Relaxed structures: Ibam SiSe2(010) on P63/mmc MoTe2(0001)

3 cells of SiSe2(010) on 10 of MoTe2(0001), with [001] along [1-100]; the film is strained by +5.0% and −1.6% in the plane and +0.5% along its normal. The learned potential PET-MAD placed the film on the substrate, for up to three pairs of terminations. DFT then relaxed up to 6 Å on each side of the interface, with the rest of the substrate held and the rest of the film rigid, and the same atoms of each slab alone.

The interface (40 Mo, 48 Se, 24 Si and 80 Te atoms), relaxed in r2SCAN+rVV10:
192
Lattice="0 6.1415 0 -17.7291 0 0 0 0 60.48" pbc="T T F"
Te -15.961 1.024 7.63
Te -12.415 1.024 7.63
Te -8.87 1.024 7.63
Te -5.324 1.024 7.63
Te -1.778 1.024 7.63
Te -14.188 4.094 7.63
Te -10.642 4.094 7.63
Te -7.097 4.094 7.63
Te -3.551 4.094 7.63
Te -0.005 4.094 7.63
Mo -14.19 2.048 9.42
Mo -10.644 2.048 9.42
Mo -7.099 2.048 9.42
Mo -3.553 2.048 9.42
Mo -0.007 2.048 9.42
Mo -15.963 5.119 9.42
Mo -12.417 5.119 9.42
Mo -8.871 5.119 9.42
Mo -5.326 5.119 9.42
Mo -1.78 5.119 9.42
Te -15.962 1.024 11.213
Te -12.416 1.024 11.213
Te -8.87 1.024 11.213
Te -5.325 1.024 11.213
Te -1.779 1.024 11.213
Te -14.189 4.094 11.213
Te -10.643 4.094 11.213
Te -7.098 4.094 11.213
Te -3.552 4.094 11.213
Te -0.006 4.094 11.213
Te -14.183 2.047 14.691
Te -10.637 2.047 14.691
Te -7.092 2.047 14.691
Te -3.546 2.047 14.691
Te 0 2.047 14.691
Te -15.956 5.118 14.691
Te -12.41 5.118 14.691
Te -8.865 5.118 14.691
Te -5.319 5.118 14.691
Te -1.773 5.118 14.691
Mo -15.956 1.024 16.487
Mo -12.41 1.024 16.487
Mo -8.865 1.024 16.487
Mo -5.319 1.024 16.487
Mo -1.773 1.024 16.487
Mo -14.183 4.094 16.487
Mo -10.637 4.094 16.487
Mo -7.092 4.094 16.487
Mo -3.546 4.094 16.487
Mo 0 4.094 16.487
Te -14.183 2.047 18.282
Te -10.637 2.047 18.282
Te -7.092 2.047 18.282
Te -3.546 2.047 18.282
Te 0 2.047 18.282
Te -15.956 5.118 18.282
Te -12.41 5.118 18.282
Te -8.865 5.118 18.282
Te -5.319 5.118 18.282
Te -1.773 5.118 18.282
Te -15.956 1.024 21.811
Te -12.41 1.024 21.811
Te -8.865 1.024 21.811
Te -5.319 1.024 21.811
Te -1.773 1.024 21.811
Te -14.183 4.094 21.811
Te -10.637 4.094 21.811
Te -7.092 4.094 21.811
Te -3.546 4.094 21.811
Te 0 4.094 21.811
Mo -14.183 2.047 23.606
Mo -10.637 2.047 23.606
Mo -7.092 2.047 23.606
Mo -3.546 2.047 23.606
Mo 0 2.047 23.606
Mo -15.956 5.118 23.606
Mo -12.41 5.118 23.606
Mo -8.865 5.118 23.606
Mo -5.319 5.118 23.606
Mo -1.773 5.118 23.606
Te -15.956 1.024 25.402
Te -12.41 1.024 25.402
Te -8.865 1.024 25.402
Te -5.319 1.024 25.402
Te -1.773 1.024 25.402
Te -14.183 4.094 25.402
Te -10.637 4.094 25.402
Te -7.092 4.094 25.402
Te -3.546 4.094 25.402
Te 0 4.094 25.402
Te -10.634 2.035 28.862
Te -7.082 2.046 28.864
Te -14.184 2.051 28.874
Te -3.531 2.053 28.887
Te 0.001 2.056 28.896
Te -15.96 5.124 28.889
Te -12.409 5.117 28.865
Te -8.857 5.106 28.861
Te -5.307 5.122 28.873
Te -1.763 5.127 28.896
Mo -15.948 1.034 30.678
Mo -12.407 1.022 30.661
Mo -8.856 1.011 30.651
Mo -5.316 1.028 30.664
Mo -1.766 1.029 30.693
Mo -17.726 4.099 30.694
Mo -14.174 4.098 30.666
Mo -10.634 4.082 30.652
Mo -7.083 4.093 30.66
Mo -3.543 4.105 30.677
Te -10.622 2.027 32.443
Te -7.096 2.047 32.446
Te -12.394 5.117 32.447
Te -8.868 5.098 32.443
Te -17.716 2.047 32.484
Te -14.17 2.06 32.463
Te -3.554 2.057 32.465
Te -15.938 5.127 32.466
Te -5.321 5.132 32.461
Te -1.776 5.118 32.484
Se -7.954 0.292 35.828
Se -11.551 3.341 35.828
Se -14.028 0.259 35.881
Se -2.126 0.984 35.858
Se -5.478 3.349 35.882
Se -17.378 4.054 35.857
Si -12.758 1.796 37.035
Si -6.739 1.818 37.048
Si -0.893 2.524 37.046
Si -12.766 4.868 37.046
Si -6.747 4.888 37.035
Si -0.881 5.595 37.045
Se -11.466 0.263 38.171
Se -5.501 0.275 38.23
Se -17.349 0.994 38.208
Se -14.004 3.326 38.229
Se -8.039 3.355 38.172
Se -2.151 4.065 38.211
Se -14.415 0.6 40.669
Se -8.505 0.6 40.669
Se -2.596 0.6 40.669
Se -16.907 3.65 40.672
Se -10.998 3.65 40.672
Se -5.088 3.65 40.672
Si -15.662 5.196 41.847
Si -9.752 5.196 41.847
Si -3.842 5.196 41.847
Si -15.662 2.123 41.866
Si -9.752 2.123 41.866
Si -3.842 2.123 41.866
Se -16.906 0.579 43.043
Se -10.996 0.579 43.043
Se -5.086 0.579 43.043
Se -14.418 3.672 43.043
Se -8.509 3.672 43.043
Se -2.599 3.672 43.043
Se -13.952 0.579 45.519
Se -8.043 0.579 45.519
Se -2.133 0.579 45.519
Se -17.37 3.671 45.516
Se -11.46 3.671 45.516
Se -5.551 3.671 45.516
Si -12.707 2.125 46.694
Si -6.797 2.125 46.694
Si -0.887 2.125 46.694
Si -12.707 5.193 46.713
Si -6.797 5.193 46.713
Si -0.887 5.193 46.713
Se -17.373 0.601 47.89
Se -11.463 0.601 47.89
Se -5.554 0.601 47.89
Se -13.951 3.65 47.891
Se -8.041 3.65 47.891
Se -2.131 3.65 47.891
Se -14.419 0.539 50.426
Se -8.509 0.539 50.426
Se -2.6 0.539 50.426
Se -16.905 3.611 50.423
Se -10.995 3.611 50.423
Se -5.086 3.611 50.423
Si -15.662 2.075 51.611
Si -9.752 2.075 51.611
Si -3.842 2.075 51.611
Si -15.667 5.148 51.612
Si -9.757 5.148 51.612
Si -3.848 5.148 51.612
Se -16.886 0.544 52.813
Se -10.976 0.544 52.813
Se -5.067 0.544 52.813
Se -14.448 3.613 52.817
Se -8.538 3.613 52.817
Se -2.629 3.613 52.817

The strained slab of Ibam SiSe2(010) alone (48 Se and 24 Si atoms), relaxed in r2SCAN+rVV10:
72
Lattice="0 6.1415 0 -17.7291 0 0 0 0 30.24" pbc="T T F"
Se -13.961 0.128 6.603
Se -7.998 0.22 6.572
Se -2.133 1.128 6.598
Se -11.508 3.197 6.565
Se -5.548 3.29 6.604
Se -17.394 4.199 6.594
Si -12.713 1.659 7.781
Si -6.785 1.752 7.784
Si -0.897 2.66 7.785
Si -12.718 4.732 7.779
Si -6.791 4.824 7.787
Si -0.896 5.733 7.787
Se -11.46 0.122 8.958
Se -5.55 0.215 8.978
Se -17.372 1.13 8.961
Se -13.947 3.194 8.977
Se -8.04 3.285 8.961
Se -2.142 4.2 8.967
Se -14.415 0.648 11.527
Se -8.506 0.648 11.527
Se -2.596 0.648 11.527
Se -16.908 3.697 11.53
Se -10.998 3.697 11.53
Se -5.088 3.697 11.53
Si -15.662 2.17 12.724
Si -9.752 2.17 12.724
Si -3.843 2.17 12.724
Si -15.662 5.243 12.705
Si -9.752 5.243 12.705
Si -3.843 5.243 12.705
Se -16.906 0.626 13.902
Se -10.996 0.626 13.902
Se -5.087 0.626 13.902
Se -14.419 3.719 13.901
Se -8.509 3.719 13.901
Se -2.599 3.719 13.901
Se -13.953 0.626 16.377
Se -8.043 0.626 16.377
Se -2.133 0.626 16.377
Se -17.37 3.718 16.374
Se -11.461 3.718 16.374
Se -5.551 3.718 16.374
Si -12.707 2.172 17.552
Si -6.797 2.172 17.552
Si -0.888 2.172 17.552
Si -12.707 5.241 17.571
Si -6.797 5.241 17.571
Si -0.888 5.241 17.571
Se -17.374 0.648 18.748
Se -11.464 0.648 18.748
Se -5.554 0.648 18.748
Se -13.951 3.697 18.749
Se -8.042 3.697 18.749
Se -2.132 3.697 18.749
Se -14.42 0.587 21.284
Se -8.51 0.587 21.284
Se -2.6 0.587 21.284
Se -16.905 3.658 21.281
Se -10.996 3.658 21.281
Se -5.086 3.658 21.281
Si -15.662 2.122 22.469
Si -9.752 2.122 22.469
Si -3.843 2.122 22.469
Si -15.667 5.195 22.47
Si -9.758 5.195 22.47
Si -3.848 5.195 22.47
Se -16.886 0.592 23.671
Se -10.977 0.592 23.671
Se -5.067 0.592 23.671
Se -14.448 3.66 23.675
Se -8.539 3.66 23.675
Se -2.629 3.66 23.675
